Relaxed crystal structures

LiFeMo2O8 (P-1), relaxed in r2SCAN+U:
{"group": "P-1", "cell": {"a": 6.766, "b": 7.134, "c": 7.374, "alpha": 91.04, "beta": 110.17, "gamma": 105.07}, "sites": [["Li", "2i", 0.2261, 0.0505, 0.2523], ["Fe", "2i", 0.4022, 0.6015, 0.8173], ["Mo", "2i", 0.1774, 0.5347, 0.283], ["Mo", "2i", 0.3328, 0.077, 0.7849], ["O", "2i", 0.0938, 0.985, 0.8275], ["O", "2i", 0.1114, 0.5494, 0.8476], ["O", "2i", 0.2353, 0.5415, 0.5362], ["O", "2i", 0.2561, 0.0778, 0.5382], ["O", "2i", 0.2812, 0.7728, 0.2404], ["O", "2i", 0.312, 0.3689, 0.2284], ["O", "2i", 0.4248, 0.3396, 0.8888], ["O", "2i", 0.4829, 0.8886, 0.8445]]}

CsFeW2O8 (P-3m1), relaxed in r2SCAN+U:
{"group": "P-3m1", "cell": {"a": 5.747, "c": 8.045}, "sites": [["Cs", "1b", 0, 0, 0.5], ["Fe", "1a", 0, 0, 0], ["W", "2d", "1/3", "2/3", 0.2139], ["O", "2d", "1/3", "2/3", 0.4302], ["O", "6i", 0.1623, 0.3246, 0.1459]]}

RbFeMo2O8 (P-3m1), relaxed in HSE06:
{"group": "P-3m1", "cell": {"a": 5.698, "c": 7.708}, "sites": [["Rb", "1b", 0, 0, 0.5], ["Fe", "1a", 0, 0, 0], ["Mo", "2d", "1/3", "2/3", 0.2235], ["O", "2d", "1/3", "2/3", 0.4449], ["O", "6i", 0.163, 0.326, 0.1529]]}

TlFeMo2O8 (P-3m1), relaxed in r2SCAN+U:
{"group": "P-3m1", "cell": {"a": 5.708, "c": 7.345}, "sites": [["Tl", "1b", 0, 0, 0.5], ["Fe", "1a", 0, 0, 0], ["Mo", "2d", "1/3", "2/3", 0.2373], ["O", "2d", "1/3", "2/3", 0.4719], ["O", "6i", 0.1623, 0.3246, 0.1613]]}

CsFeCr2O8 (P-3), relaxed in r2SCAN+U:
{"group": "P-3", "cell": {"a": 5.307, "c": 8.215}, "sites": [["Cs", "1b", 0, 0, 0.5], ["Fe", "1a", 0, 0, 0], ["Cr", "2d", "1/3", "2/3", 0.2053], ["O", "2d", "1/3", "2/3", 0.4003], ["O", "6g", 0.2483, 0.3376, 0.1426]]}

CsFeCr2O8 (C2/m), relaxed in r2SCAN+U:
{"group": "C2/m", "cell": {"a": 8.796, "b": 5.507, "c": 8.467, "beta": 95.94}, "sites": [["Cs", "2c", 0, 0, 0.5], ["Fe", "2a", 0, 0, 0], ["Cr", "4i", 0.3753, 0, 0.1883], ["O", "4i", 0.2251, 0, 0.0569], ["O", "4i", 0.3267, 0, 0.3654], ["O", "8j", 0.4791, 0.2473, 0.1651]]}

CsFeMo2O8 (C2/m), relaxed in r2SCAN+U:
{"group": "C2/m", "cell": {"a": 9.292, "b": 5.757, "c": 8.517, "beta": 94.12}, "sites": [["Cs", "2c", 0, 0, 0.5], ["Fe", "2a", 0, 0, 0], ["Mo", "4i", 0.367, 0, 0.1914], ["O", "4i", 0.2105, 0, 0.0606], ["O", "4i", 0.322, 0, 0.3844], ["O", "8j", 0.4721, 0.2545, 0.1625]]}

FrFeMo2O8 (C2/m), relaxed in r2SCAN+U:
{"group": "C2/m", "cell": {"a": 9.328, "b": 5.758, "c": 8.721, "beta": 94.12}, "sites": [["Fr", "2c", 0, 0, 0.5], ["Fe", "2a", 0, 0, 0], ["Mo", "4i", 0.3664, 0, 0.1867], ["O", "4i", 0.2097, 0, 0.0601], ["O", "4i", 0.3228, 0, 0.3758], ["O", "8j", 0.4712, 0.2542, 0.1581]]}

CaFeMo2O8 (Immm), relaxed in r2SCAN+U:
{"group": "Immm", "cell": {"a": 7.122, "b": 6.599, "c": 10.341}, "sites": [["Ca", "2a", 0, 0, 0], ["Fe", "2b", 0.5, 0, 0], ["Mo", "4j", 0.5, 0, 0.2637], ["O", "8m", 0.3115, 0, 0.145], ["O", "8l", 0, 0.2846, 0.1409]]}

FrFeMo2O8 (P-3), relaxed in r2SCAN+U:
{"group": "P-3", "cell": {"a": 5.566, "c": 8.494}, "sites": [["Fr", "1b", 0, 0, 0.5], ["Fe", "1a", 0, 0, 0], ["Mo", "2d", "1/3", "2/3", 0.1998], ["O", "2d", "1/3", "2/3", 0.403], ["O", "6g", 0.2387, 0.3253, 0.1372]]}

FrFeMo2O8 (Pnma), relaxed in r2SCAN+U:
{"group": "Pnma", "cell": {"a": 15.233, "b": 5.735, "c": 9.252}, "sites": [["Fr", "4c", 0.1045, 0.75, 0.4556], ["Fe", "4c", 0.1296, 0.25, 0.8309], ["Mo", "4c", 0.9794, 0.75, 0.8057], ["Mo", "4c", 0.2172, 0.75, 0.0183], ["O", "4c", 0.8965, 0.75, 0.6781], ["O", "4c", 0.9344, 0.75, 0.9811], ["O", "4c", 0.125, 0.75, 0.1239], ["O", "4c", 0.3119, 0.75, 0.1344], ["O", "8d", 0.0464, 0.5011, 0.7669], ["O", "8d", 0.2133, 0.4933, 0.9085]]}
